Relaxed structures from a DFT study of S on P's site at the intrinsic stacking fault on (111) in InP (F-43m)

They can include metastable forms, forms that only their symmetry keeps from distorting, and reference structures, such as a clean host or a free molecule. Many lattices were held, and may come from another functional. Learned potentials proposed many of the starting structures, and made any amorphous part.

A periodic cell with the fault and a point defect at one site (96 In, 95 P and 1 S atoms, charge +1), relaxed in r2SCAN:
192
Lattice="12.6145 -7.283 0 0 14.566 0 0 0 27.4822" pbc="T T T"
P 6.311 -3.644 2.566
P 10.514 -3.642 2.567
P 0.001 0 2.569
P 4.205 -0.001 2.567
P 8.411 0 2.562
P 2.102 3.641 2.567
P 6.305 3.639 2.566
P 10.512 3.642 2.567
P 0.001 7.286 2.566
P 4.206 7.283 2.562
P 8.411 7.282 2.566
P 2.104 10.925 2.567
In 8.414 -4.857 3.42
In 2.103 -1.214 3.42
In 6.31 -1.215 3.415
In 10.513 -1.213 3.415
In 0.001 2.427 3.42
In 4.203 2.426 3.42
In 8.409 2.427 3.415
In 2.103 6.07 3.415
In 6.307 6.068 3.415
In 10.514 6.069 3.42
In 0.001 9.714 3.421
In 4.207 9.71 3.415
P 8.413 -4.857 6.003
P 2.103 -1.214 6.003
P 6.31 -1.215 5.994
P 10.512 -1.212 5.994
P 0 2.428 6.003
P 4.202 2.426 6.003
P 8.408 2.426 5.994
P 2.103 6.071 5.994
P 6.305 6.068 5.994
P 10.512 6.069 6.003
P 0 9.714 6.003
P 4.207 9.709 5.994
In 4.21 -2.43 6.842
In 8.412 -2.426 6.846
In 6.308 1.212 6.846
In 10.511 1.214 6.847
In 0.001 4.861 6.842
In 4.204 4.856 6.846
In 8.405 4.852 6.842
In 2.105 8.498 6.846
In 6.307 8.495 6.846
In 10.515 -6.071 6.85
In 2.1 1.212 6.85
In 0 12.141 6.851
P 10.501 -6.064 9.447
P 4.213 -2.432 9.422
P 8.409 -2.426 9.426
P 2.113 1.22 9.447
P 6.309 1.213 9.426
P 10.511 1.212 9.426
P 0 4.864 9.421
P 4.205 4.857 9.426
P 8.401 4.85 9.421
P 2.104 8.495 9.426
P 6.305 8.497 9.426
P 0 12.126 9.447
In 0 0 10.204
In 6.313 -3.645 10.288
In 10.515 -3.625 10.279
In 4.218 -0.011 10.279
In 8.41 0 10.288
In 6.301 3.638 10.288
In 10.495 3.636 10.279
In 2.099 3.659 10.28
In 0 7.29 10.288
In 4.205 7.283 10.288
In 8.396 7.271 10.279
In 2.119 10.919 10.279
P 6.314 -3.646 12.87
P 10.529 -3.635 12.863
S -0.001 0 12.875
P 4.201 -0.019 12.863
P 8.409 0 12.871
P 2.084 3.647 12.863
P 6.299 3.637 12.87
P 10.498 3.653 12.863
P 0 7.291 12.87
P 4.205 7.283 12.871
P 8.413 7.264 12.863
P 2.116 10.937 12.863
In 8.41 -2.428 13.74
In 6.306 1.212 13.74
In 10.511 1.215 13.74
In 4.203 4.855 13.741
In 2.103 8.498 13.74
In 6.308 8.495 13.74
In 10.438 -6.027 13.763
In 4.22 -2.438 13.756
In 2.176 1.256 13.763
In 8.393 4.845 13.755
In -0.001 4.874 13.756
In -0.001 12.052 13.763
P 10.519 -6.073 16.32
P 4.21 -2.431 16.325
P 8.412 -2.429 16.316
P 2.095 1.209 16.32
P 6.305 1.212 16.316
P 10.512 1.216 16.315
P 0 4.86 16.325
P 4.203 4.854 16.316
P 8.405 4.852 16.325
P 2.103 8.499 16.315
P 6.309 8.495 16.315
P 0 12.146 16.32
In 6.314 -3.646 17.184
In 10.513 -3.634 17.182
In 0 0 17.193
In 4.211 -0.005 17.182
In 8.41 0 17.178
In 2.102 3.649 17.182
In 6.301 3.637 17.184
In 10.505 3.638 17.182
In 0 7.29 17.184
In 4.205 7.283 17.178
In 8.403 7.278 17.182
In 2.11 10.921 17.183
P 8.41 0 19.748
P 4.205 7.282 19.748
P 8.412 7.284 19.75
P 6.308 -3.642 19.752
P 10.512 -3.644 19.75
P 0 0 19.757
P 4.203 0.001 19.75
P 2.103 3.638 19.75
P 6.307 3.641 19.752
P 10.515 3.641 19.75
P 0 7.283 19.752
P 2.1 10.925 19.75
In 8.409 -4.855 20.615
In 2.105 -1.215 20.614
In 6.308 -1.214 20.61
In 10.512 -1.214 20.61
In 0 2.43 20.615
In 4.207 2.428 20.615
In 8.41 2.427 20.61
In 2.104 6.069 20.61
In 6.307 6.069 20.61
In 10.51 6.067 20.614
In 0.001 9.709 20.615
In 4.205 9.71 20.61
P 8.411 -4.856 23.185
P 2.103 -1.214 23.185
P 6.308 -1.214 23.182
P 10.513 -1.214 23.182
P 0.001 2.427 23.186
P 4.206 2.427 23.185
P 8.411 2.427 23.182
P 2.103 6.069 23.182
P 6.308 6.069 23.182
P 10.513 6.069 23.185
P 0.001 9.71 23.185
P 4.206 9.71 23.182
In 10.513 -6.069 24.044
In 4.207 -2.428 24.042
In 8.411 -2.428 24.041
In 2.104 1.214 24.044
In 6.309 1.213 24.041
In 10.512 1.213 24.041
In 0.001 4.856 24.042
In 4.206 4.856 24.041
In 8.41 4.855 24.042
In 2.104 8.496 24.041
In 6.308 8.496 24.041
In 0.001 12.138 24.044
P 10.514 -6.07 26.618
P 4.207 -2.429 26.617
P 8.412 -2.428 26.615
P 2.103 1.213 26.618
P 6.308 1.213 26.615
P 10.513 1.214 26.615
P 0.001 4.856 26.617
P 4.205 4.855 26.615
P 8.41 4.854 26.617
P 2.104 8.497 26.615
P 6.309 8.496 26.615
P 0.001 12.138 26.618
In 6.31 -3.643 27.471
In 10.514 -3.642 27.471
In 0.001 0 27.473
In 4.206 -0.001 27.471
In 8.411 0 27.468
In 2.103 3.641 27.471
In 6.307 3.64 27.471
In 10.513 3.642 27.471
In 0.001 7.285 27.471
In 4.206 7.283 27.468
In 8.411 7.282 27.471
In 2.104 10.925 27.471

A periodic cell with the fault and a point defect at one site (96 In, 95 P and 1 S atoms, charge +1), relaxed in r2SCAN:
192
Lattice="12.6145 -7.283 0 0 14.566 0 0 0 27.4822" pbc="T T T"
P 6.307 -3.642 2.568
P 10.511 -3.642 2.565
P -0.001 0 2.566
P 4.204 0 2.566
P 8.409 -0.001 2.567
P 2.101 3.641 2.566
P 6.306 3.641 2.565
P 10.511 3.641 2.567
P -0.001 7.283 2.567
P 4.204 7.283 2.567
P 8.409 7.282 2.567
P 2.102 10.924 2.565
In 8.41 -4.856 3.422
In 2.102 -1.214 3.422
In 6.306 -1.214 3.421
In 10.512 -1.215 3.422
In -0.001 2.427 3.422
In 4.204 2.427 3.422
In 8.408 2.427 3.422
In 2.102 6.069 3.421
In 6.306 6.068 3.422
In 10.512 6.069 3.421
In -0.001 9.711 3.422
In 4.204 9.711 3.422
P 8.413 -4.856 5.999
P 2.104 -1.213 6
P 6.309 -1.213 5.998
P 10.515 -1.214 5.999
P 0.002 2.428 6
P 4.206 2.428 6
P 8.409 2.427 5.999
P 2.104 6.07 5.998
P 6.307 6.069 5.999
P 10.513 6.07 5.998
P 0.001 9.713 5.999
P 4.206 9.713 5.999
In 8.412 -2.427 6.848
In 10.514 1.214 6.849
In 8.411 4.856 6.848
In 2.104 8.498 6.848
In 6.309 8.497 6.849
In 10.515 -6.07 6.853
In 4.207 -2.425 6.852
In 2.104 1.215 6.852
In 6.308 1.213 6.852
In 0.003 4.856 6.852
In 4.205 4.856 6.852
In 0.001 12.141 6.853
P 10.516 -6.069 9.434
P 4.208 -2.425 9.433
P 8.412 -2.426 9.427
P 2.105 1.215 9.437
P 6.309 1.213 9.433
P 10.514 1.215 9.427
P 0.005 4.856 9.433
P 4.206 4.856 9.433
P 8.414 4.857 9.427
P 2.105 8.497 9.427
P 6.31 8.497 9.427
P 0.002 12.141 9.434
In 6.312 -3.642 10.282
In 10.513 -3.639 10.28
In 0.003 0.002 10.289
In 4.207 0.002 10.288
In 8.414 0 10.284
In 2.105 3.642 10.288
In 6.312 3.644 10.279
In 10.513 3.641 10.283
In 0.003 7.286 10.282
In 4.208 7.286 10.284
In 8.411 7.284 10.283
In 2.105 10.923 10.28
P 6.312 -3.642 12.868
P 10.507 -3.636 12.866
P 4.219 -0.006 12.89
P 8.415 0.001 12.869
P 6.317 3.647 12.865
P 10.513 3.641 12.869
P 2.105 3.655 12.89
P 0.002 7.286 12.868
P 4.208 7.287 12.87
P 8.411 7.283 12.869
P 12.606 7.278 12.891
P 2.105 10.917 12.866
In 2.106 1.215 13.642
In 10.501 -6.057 13.721
In 8.407 -2.424 13.731
In 12.6 -2.42 13.721
In 6.324 1.225 13.721
In 10.515 1.215 13.728
In 4.224 4.863 13.721
In 8.417 4.859 13.731
In 2.105 8.492 13.731
In 6.31 8.498 13.728
In 0.005 12.122 13.721
In 4.205 12.121 13.721
P 10.517 -6.051 16.305
P 8.403 -2.423 16.313
P 12.602 -2.44 16.305
S 2.105 1.215 16.312
P 6.305 1.232 16.305
P 10.513 1.214 16.312
P 4.22 4.843 16.305
P 8.418 4.86 16.313
P 2.103 8.488 16.313
P 6.309 8.497 16.312
P 0.018 12.133 16.305
P 4.188 12.133 16.305
In 6.306 -3.642 17.178
In 10.497 -3.632 17.192
In 4.28 -0.042 17.2
In 8.41 0.002 17.178
In 10.515 3.641 17.178
In 2.104 3.726 17.2
In 6.325 3.651 17.193
In 12.544 7.242 17.2
In 0 7.282 17.178
In 4.207 7.282 17.178
In 8.412 7.285 17.178
In 2.103 10.906 17.192
P 8.405 0.004 19.747
P 12.611 -0.006 19.747
P 10.517 3.642 19.747
P 4.206 7.277 19.747
P 8.413 7.287 19.747
P 6.3 10.925 19.747
P 10.502 -3.637 19.756
P 0.015 0.009 19.751
P 4.188 0.008 19.751
P 2.102 3.623 19.751
P 6.315 3.646 19.757
P 2.101 10.914 19.756
In 12.599 -4.847 20.62
In 6.307 -1.215 20.609
In 10.506 -1.209 20.617
In 4.219 2.436 20.621
In 8.417 2.429 20.617
In 12.611 2.42 20.617
In 2.101 6.069 20.609
In 6.312 6.075 20.617
In 10.511 6.069 20.608
In 4.206 9.703 20.617
In 8.401 9.712 20.617
In 2.102 13.335 20.62
P 12.611 -4.857 23.186
P 6.3 -1.212 23.178
P 10.507 -1.213 23.186
P 4.203 2.427 23.186
P 8.409 2.428 23.186
P 12.612 2.424 23.186
P 2.1 6.063 23.178
P 6.307 6.069 23.186
P 10.515 6.071 23.178
P 4.203 9.707 23.186
P 8.404 9.711 23.186
P 2.1 13.351 23.186
In 8.404 -2.426 24.043
In 12.61 -2.428 24.045
In 2.1 1.213 24.046
In 6.307 1.213 24.045
In 10.509 1.213 24.05
In 4.204 4.856 24.045
In 8.411 4.857 24.043
In 12.612 4.851 24.045
In 2.1 8.492 24.043
In 6.305 8.495 24.05
In 10.507 8.497 24.046
In 4.202 12.135 24.045
P 8.406 -2.428 26.615
P 12.612 -2.429 26.616
P 2.1 1.213 26.616
P 6.305 1.213 26.616
P 10.51 1.213 26.62
P 4.202 4.855 26.616
P 8.409 4.855 26.615
P 12.612 4.854 26.616
P 2.1 8.494 26.615
P 6.305 8.496 26.62
P 10.509 8.496 26.616
P 4.202 12.137 26.616
In 10.509 -3.642 27.473
In 4.203 -0.001 27.474
In 8.407 -0.001 27.476
In 12.612 -0.001 27.476
In 2.1 3.64 27.474
In 6.306 3.641 27.473
In 10.51 3.641 27.476
In 4.202 7.282 27.476
In 8.408 7.282 27.476
In 12.612 7.282 27.474
In 2.1 10.922 27.473
In 6.305 10.924 27.476

A periodic cell with the fault and a point defect at one site (96 In, 95 P and 1 S atoms, charge +1), relaxed in r2SCAN:
192
Lattice="12.6145 -7.283 0 0 14.566 0 0 0 27.4822" pbc="T T T"
P 6.309 -3.643 2.56
P 10.515 -3.643 2.57
P 0 0 2.568
P 4.206 0 2.567
P 8.412 0 2.561
P 2.103 3.643 2.567
P 6.305 3.64 2.57
P 10.511 3.64 2.561
P 0 7.285 2.56
P 4.206 7.285 2.561
P 8.408 7.283 2.561
P 2.103 10.928 2.57
In 8.41 -4.857 3.413
In 2.103 -1.21 3.416
In 6.312 -1.216 3.409
In 10.514 -1.212 3.413
In 0.004 2.426 3.416
In 4.203 2.426 3.415
In 8.411 2.426 3.414
In 2.103 6.074 3.409
In 6.306 6.071 3.414
In 10.509 6.067 3.409
In -0.001 9.712 3.413
In 4.208 9.712 3.413
P 8.408 -4.855 5.994
P 12.606 -4.85 6.011
P 6.315 -1.219 5.99
P 10.512 -1.212 5.994
P 4.215 2.433 6.011
P 8.412 2.427 5.994
P 2.102 6.078 5.99
P 6.308 6.071 5.994
P 10.504 6.065 5.99
P -0.001 9.709 5.994
P 4.206 9.709 5.994
P 2.103 13.342 6.011
In 4.22 -2.433 6.843
In 2.103 1.214 6.767
In 6.32 1.203 6.841
In 0.003 4.871 6.843
In 4.201 4.872 6.841
In 12.6 4.85 6.842
In 10.5 8.486 6.842
In 8.416 -2.431 6.852
In 10.513 1.214 6.852
In 8.404 4.852 6.852
In 2.103 8.504 6.852
In 6.308 8.497 6.852
P 10.516 -6.055 9.42
P 8.405 -2.425 9.428
P 12.604 -2.438 9.42
S 2.103 1.214 9.434
P 6.304 1.228 9.42
P 10.512 1.214 9.429
P 4.216 4.845 9.42
P 8.415 4.858 9.428
P 2.103 8.491 9.428
P 6.307 8.497 9.429
P 0.014 12.134 9.42
P 4.19 12.134 9.42
In 6.307 -3.641 10.3
In 10.499 -3.634 10.311
In 4.279 -0.042 10.325
In 8.41 0 10.3
In 6.321 3.649 10.31
In 10.512 3.642 10.3
In 2.103 3.727 10.325
In 12.541 7.241 10.326
In 0 7.283 10.3
In 4.205 7.283 10.3
In 8.41 7.283 10.3
In 2.102 10.909 10.311
P 6.306 -3.641 12.875
P 10.509 -3.64 12.881
P 0.007 0.004 12.881
P 4.198 0.004 12.88
P 8.408 0 12.875
P 2.102 3.633 12.881
P 6.31 3.643 12.881
P 10.513 3.642 12.875
P 0 7.282 12.875
P 4.204 7.282 12.875
P 8.411 7.283 12.875
P 2.102 10.921 12.881
In 10.505 -6.065 13.745
In 8.405 -2.425 13.746
In 12.607 -2.424 13.745
In 6.314 1.218 13.745
In 10.512 1.214 13.742
In 4.212 4.859 13.745
In 8.414 4.858 13.746
In 2.102 8.491 13.746
In 6.307 8.497 13.742
In 0 12.13 13.745
In 4.204 12.13 13.745
In 2.102 1.214 13.758
P 10.513 -6.07 16.318
P 4.205 -2.426 16.318
P 8.409 -2.428 16.32
P 2.103 1.214 16.326
P 6.306 1.213 16.318
P 10.512 1.214 16.318
P 0.001 4.855 16.319
P 4.203 4.855 16.318
P 8.41 4.855 16.32
P 2.102 8.497 16.32
P 6.307 8.497 16.318
P 0 12.14 16.318
In 6.308 -3.642 17.179
In 10.512 -3.642 17.177
In 4.208 -0.001 17.183
In 8.411 0 17.179
In 2.103 3.645 17.183
In 6.307 3.641 17.178
In 10.512 3.641 17.179
In 0 7.284 17.179
In 4.205 7.284 17.179
In 8.409 7.283 17.179
In 12.612 7.282 17.183
In 2.102 10.925 17.177
P 10.512 -3.642 19.749
P 8.409 0 19.75
P 6.307 3.641 19.749
P 10.512 3.642 19.75
P 4.205 7.283 19.75
P 8.41 7.283 19.75
P 2.102 10.925 19.749
P 6.307 -3.641 19.75
P 0 0 19.753
P 4.205 0 19.753
P 2.102 3.642 19.753
P 0 7.283 19.75
In 8.41 -4.855 20.607
In 2.102 -1.215 20.609
In 6.308 -1.214 20.61
In 10.512 -1.214 20.607
In -0.001 2.428 20.609
In 4.206 2.428 20.61
In 8.41 2.428 20.608
In 2.102 6.07 20.61
In 6.307 6.069 20.608
In 10.511 6.069 20.609
In 0 9.711 20.607
In 4.205 9.711 20.607
P 8.41 -4.855 23.182
P 2.102 -1.214 23.183
P 6.308 -1.214 23.184
P 10.513 -1.214 23.182
P 0 2.428 23.183
P 4.205 2.428 23.184
P 8.409 2.428 23.182
P 2.102 6.07 23.184
P 6.307 6.069 23.182
P 10.512 6.069 23.184
P 0 9.711 23.182
P 4.205 9.712 23.182
In 10.512 -6.069 24.038
In 4.205 -2.427 24.038
In 8.412 -2.428 24.038
In 2.103 1.214 24.038
In 6.308 1.214 24.038
In 10.512 1.214 24.035
In 0.001 4.855 24.038
In 4.205 4.856 24.038
In 8.409 4.855 24.038
In 2.103 8.499 24.038
In 6.307 8.497 24.035
In 0 12.138 24.038
P 10.513 -6.069 26.616
P 4.205 -2.427 26.615
P 8.413 -2.429 26.615
P 2.103 1.214 26.615
P 6.307 1.214 26.616
P 10.512 1.214 26.611
P 0.001 4.855 26.615
P 4.205 4.856 26.616
P 8.408 4.854 26.615
P 2.103 8.5 26.615
P 6.308 8.497 26.611
P 0 12.139 26.616
In 6.309 -3.642 27.463
In 10.515 -3.643 27.47
In 0.001 0.001 27.467
In 4.205 0.001 27.467
In 8.411 0 27.464
In 2.103 3.641 27.467
In 6.306 3.641 27.47
In 10.512 3.641 27.464
In 0 7.285 27.463
In 4.205 7.285 27.464
In 8.409 7.283 27.464
In 2.103 10.928 27.47

A periodic cell with the fault and a point defect at one site (96 In, 95 P and 1 S atoms, charge +1), relaxed in r2SCAN:
192
Lattice="12.6145 -7.283 0 0 14.566 0 0 0 27.4822" pbc="T T T"
P 10.501 -3.652 2.554
P 6.301 -3.638 2.562
S 0 0 2.567
P 4.201 0.015 2.554
P 8.409 0 2.562
P 2.113 3.631 2.554
P 6.313 3.645 2.561
P 10.526 3.638 2.554
P 0 7.276 2.562
P 4.205 7.283 2.562
P 8.413 7.298 2.554
P 2.088 10.92 2.554
In 8.396 -4.847 3.439
In 6.307 -1.213 3.43
In 10.511 -1.214 3.43
In 4.219 2.436 3.439
In 8.41 2.428 3.43
In 2.103 6.069 3.43
In 6.307 6.07 3.43
In 0 9.695 3.439
In 4.204 9.71 3.43
In 2.175 -1.256 3.456
In 0 2.513 3.456
In 10.439 6.027 3.456
P 8.401 -4.851 6.005
P 2.088 -1.205 6.006
P 6.304 -1.209 5.999
P 10.51 -1.219 5.999
P 0 2.411 6.006
P 4.213 2.432 6.005
P 8.415 2.429 5.999
P 2.104 6.064 5.999
P 6.31 6.074 5.999
P 10.526 6.078 6.006
P 0 9.702 6.005
P 4.199 9.712 5.999
In 10.496 -6.06 6.872
In 4.207 -2.428 6.861
In 8.405 -2.423 6.868
In 2.118 1.223 6.872
In 6.314 1.216 6.868
In 10.51 1.207 6.868
In 0 4.858 6.861
In 4.21 4.86 6.868
In 8.408 4.854 6.862
In 2.104 8.49 6.868
In 6.301 8.499 6.868
In 0 12.121 6.873
P 10.512 -6.069 9.437
P 4.2 -2.425 9.43
P 8.407 -2.427 9.436
P 2.103 1.214 9.437
P 6.309 1.215 9.436
P 10.512 1.211 9.436
P 0 4.85 9.43
P 4.207 4.857 9.436
P 8.414 4.858 9.43
P 2.102 8.494 9.436
P 6.305 8.498 9.436
P 0 12.138 9.437
In 6.304 -3.639 10.298
In 10.51 -3.64 10.301
In 0 0 10.301
In 4.207 0.001 10.301
In 8.41 0 10.303
In 2.105 3.643 10.301
In 6.311 3.644 10.298
In 10.512 3.639 10.301
In 0 7.279 10.298
In 4.205 7.283 10.303
In 8.407 7.284 10.301
In 2.103 10.922 10.301
P 6.305 -3.64 12.875
P 10.512 -3.641 12.877
P 0 0.001 12.877
P 4.205 0 12.877
P 8.41 0 12.879
P 2.102 3.642 12.877
P 6.309 3.643 12.875
P 10.512 3.642 12.877
P 0 7.282 12.875
P 4.205 7.283 12.879
P 8.409 7.283 12.877
P 2.102 10.925 12.877
In 10.511 -6.069 13.738
In 4.204 -2.427 13.74
In 8.408 -2.428 13.737
In 2.102 1.214 13.738
In 6.307 1.215 13.738
In 10.513 1.214 13.737
In 0 4.856 13.74
In 4.205 4.855 13.738
In 8.41 4.856 13.74
In 2.101 8.497 13.737
In 6.307 8.498 13.737
In 0 12.139 13.738
P 10.513 -6.068 16.317
P 4.206 -2.427 16.319
P 8.41 -2.427 16.317
P 2.102 1.215 16.317
P 6.307 1.215 16.317
P 10.513 1.216 16.317
P 0 4.857 16.319
P 4.205 4.856 16.317
P 8.409 4.856 16.319
P 2.102 8.499 16.317
P 6.308 8.498 16.317
P 0 12.14 16.317
In 6.309 -3.641 17.172
In 10.513 -3.641 17.171
In 0 0.001 17.171
In 4.205 0.001 17.171
In 8.41 0.001 17.168
In 2.103 3.642 17.171
In 6.307 3.642 17.172
In 10.513 3.643 17.171
In 0 7.285 17.172
In 4.205 7.284 17.168
In 8.41 7.284 17.171
In 2.103 10.926 17.171
P 6.31 -3.641 19.749
P 10.513 -3.64 19.748
P 0 0.002 19.748
P 4.205 0.002 19.748
P 8.41 0.002 19.744
P 2.102 3.643 19.748
P 6.305 3.642 19.749
P 10.512 3.644 19.748
P 0 7.287 19.749
P 4.205 7.285 19.744
P 8.41 7.285 19.748
P 2.103 10.927 19.748
In 8.412 -4.855 20.603
In 2.102 -1.212 20.6
In 6.309 -1.212 20.597
In 10.512 -1.211 20.597
In 0 2.429 20.6
In 4.203 2.428 20.603
In 8.409 2.429 20.597
In 2.103 6.072 20.597
In 6.306 6.071 20.597
In 10.513 6.071 20.6
In 0 9.715 20.602
In 4.206 9.712 20.597
P 8.412 -4.855 23.185
P 2.103 -1.212 23.182
P 6.309 -1.213 23.176
P 10.512 -1.21 23.176
P 0 2.43 23.182
P 4.203 2.428 23.185
P 8.409 2.428 23.176
P 2.103 6.073 23.176
P 6.306 6.07 23.176
P 10.512 6.071 23.182
P 0 9.715 23.185
P 4.206 9.711 23.176
In 10.515 -6.069 24.031
In 4.209 -2.428 24.024
In 8.412 -2.424 24.029
In 2.1 1.214 24.031
In 6.308 1.214 24.029
In 10.511 1.216 24.029
In 0 4.861 24.024
In 4.204 4.858 24.029
In 8.406 4.855 24.024
In 2.105 8.499 24.029
In 6.307 8.497 24.029
In 0 12.143 24.031
P 10.503 -6.063 26.626
P 4.212 -2.431 26.605
P 8.409 -2.425 26.609
P 2.111 1.22 26.626
P 6.309 1.215 26.609
P 10.511 1.214 26.609
P 0 4.865 26.605
P 4.205 4.858 26.609
P 8.402 4.852 26.605
P 2.103 8.497 26.609
P 6.306 8.498 26.609
P 0 12.129 26.626
In 0 0.001 27.384
In 6.313 -3.644 27.467
In 10.516 -3.625 27.457
In 4.217 -0.01 27.457
In 8.41 0.001 27.467
In 6.302 3.639 27.467
In 10.497 3.638 27.457
In 2.099 3.658 27.457
In 0 7.291 27.467
In 4.205 7.284 27.467
In 8.398 7.273 27.457
In 2.118 10.92 27.457

A periodic cell with the fault and a point defect at one site (96 In, 95 P and 1 S atoms, charge +1), relaxed in r2SCAN:
192
Lattice="12.6145 -7.283 0 0 14.566 0 0 0 27.4822" pbc="T T T"
In 10.5 -3.633 0.007
In 4.279 -0.042 0.022
In 6.322 3.65 0.007
In 2.104 3.726 0.022
In 12.543 7.241 0.022
In 2.104 10.909 0.007
P 10.504 -3.637 2.572
P 0.015 0.008 2.572
P 4.19 0.009 2.572
P 8.406 0.004 2.566
P 12.613 -0.005 2.566
P 2.102 3.624 2.572
P 6.315 3.646 2.572
P 10.517 3.642 2.566
P 4.207 7.278 2.566
P 8.413 7.287 2.566
P 2.102 10.915 2.572
P 6.302 10.925 2.566
In 12.599 -4.847 3.44
In 6.309 -1.214 3.428
In 10.508 -1.209 3.435
In 4.221 2.437 3.439
In 8.417 2.429 3.435
In 12.613 2.421 3.435
In 2.103 6.071 3.428
In 6.312 6.074 3.435
In 10.511 6.068 3.428
In 4.207 9.704 3.435
In 8.403 9.712 3.435
In 2.103 13.334 3.44
P 8.407 -4.854 6.003
P 2.102 -1.214 6.005
P 6.302 -1.211 5.997
P 10.509 -1.213 6.003
P -0.001 2.428 6.005
P 4.205 2.428 6.005
P 8.412 2.429 6.003
P 2.102 6.064 5.997
P 6.309 6.071 6.003
P 10.516 6.072 5.997
P -0.001 9.708 6.003
P 4.204 9.708 6.003
In 10.509 -6.068 6.864
In 8.406 -2.426 6.861
In 12.612 -2.426 6.864
In 2.102 1.214 6.864
In 6.31 1.215 6.864
In 10.512 1.214 6.867
In 4.207 4.857 6.864
In 8.412 4.857 6.861
In 2.102 8.493 6.861
In 6.307 8.497 6.867
In -0.001 12.136 6.864
In 4.205 12.135 6.864
P 10.511 -6.069 9.434
P 4.204 -2.428 9.434
P 8.407 -2.427 9.432
P 2.101 1.214 9.434
P 6.306 1.214 9.434
P 10.511 1.214 9.437
P -0.001 4.855 9.434
P 4.204 4.855 9.434
P 8.411 4.856 9.432
P 2.101 8.495 9.432
P 6.306 8.497 9.437
P -0.001 12.138 9.434
In 6.306 -3.641 10.298
In 10.51 -3.641 10.294
In -0.001 0 10.296
In 4.204 0 10.296
In 8.408 0 10.297
In 2.102 3.642 10.296
In 6.308 3.642 10.295
In 10.511 3.642 10.297
In 0 7.283 10.298
In 4.204 7.283 10.297
In 8.409 7.283 10.297
In 2.102 10.923 10.295
P 6.306 -3.64 12.877
P 10.511 -3.641 12.874
P -0.001 0.001 12.876
P 4.204 0.001 12.875
P 8.408 0 12.876
P 2.101 3.642 12.875
P 6.306 3.642 12.875
P 10.511 3.643 12.876
P 0 7.283 12.877
P 4.203 7.283 12.876
P 8.409 7.283 12.876
P 2.101 10.925 12.874
In 10.511 -6.069 13.734
In 4.203 -2.427 13.734
In 8.41 -2.428 13.734
In 2.101 1.214 13.733
In 6.306 1.215 13.734
In 10.511 1.214 13.731
In -0.001 4.855 13.734
In 4.204 4.855 13.734
In 8.407 4.855 13.735
In 2.101 8.498 13.734
In 6.306 8.497 13.731
In -0.001 12.139 13.734
P 10.513 -6.069 16.317
P 4.205 -2.426 16.317
P 8.412 -2.428 16.317
P 2.102 1.215 16.316
P 6.307 1.215 16.317
P 10.512 1.215 16.313
P 0 4.856 16.316
P 4.204 4.856 16.317
P 8.407 4.855 16.317
P 2.102 8.501 16.317
P 6.307 8.498 16.313
P 0 12.14 16.317
In 6.308 -3.641 17.164
In 10.515 -3.642 17.169
In 0.001 0.001 17.168
In 4.204 0.001 17.166
In 8.411 0.001 17.164
In 2.102 3.642 17.166
In 6.305 3.641 17.17
In 10.511 3.642 17.164
In 0 7.285 17.164
In 4.205 7.285 17.164
In 8.409 7.284 17.164
In 2.103 10.928 17.169
P 6.309 -3.642 19.743
P 0 0.001 19.749
P 4.206 0.001 19.748
P 8.412 0.001 19.743
P 2.103 3.643 19.748
P 10.512 3.641 19.743
P 0 7.286 19.743
P 4.206 7.286 19.743
P 8.409 7.284 19.743
P 10.516 -3.642 19.751
P 6.306 3.641 19.752
P 2.103 10.929 19.751
In 8.41 -4.856 20.595
In 2.104 -1.21 20.597
In 6.312 -1.215 20.59
In 10.515 -1.211 20.595
In 0.004 2.427 20.597
In 4.203 2.427 20.597
In 8.411 2.427 20.595
In 2.103 6.075 20.591
In 6.307 6.072 20.595
In 10.509 6.068 20.591
In -0.001 9.712 20.595
In 4.208 9.712 20.595
P 8.409 -4.855 23.176
P 12.607 -4.849 23.193
P 6.316 -1.217 23.172
P 10.513 -1.211 23.176
P 4.216 2.434 23.192
P 8.413 2.428 23.176
P 2.104 6.078 23.172
P 6.309 6.071 23.176
P 10.506 6.066 23.172
P 0.001 9.71 23.176
P 4.207 9.71 23.176
P 2.104 13.342 23.193
In 2.104 1.215 23.949
In 4.222 -2.432 24.024
In 8.417 -2.43 24.034
In 6.321 1.204 24.024
In 10.513 1.215 24.034
In 0.005 4.872 24.025
In 4.203 4.872 24.024
In 8.406 4.853 24.034
In 12.601 4.851 24.024
In 2.104 8.504 24.034
In 6.309 8.497 24.034
In 10.502 8.487 24.024
P 10.517 -6.054 26.603
P 8.405 -2.424 26.611
P 12.605 -2.438 26.603
S 2.104 1.214 26.615
P 6.305 1.229 26.603
P 10.513 1.214 26.611
P 4.217 4.845 26.603
P 8.416 4.859 26.611
P 2.104 8.491 26.611
P 6.308 8.497 26.611
P 0.016 12.134 26.603
P 4.192 12.134 26.603
In 6.308 -3.642 27.479
In 8.411 0.001 27.479
In 10.514 3.641 27.479
In 0.001 7.283 27.479
In 4.207 7.283 27.479
In 8.411 7.284 27.479
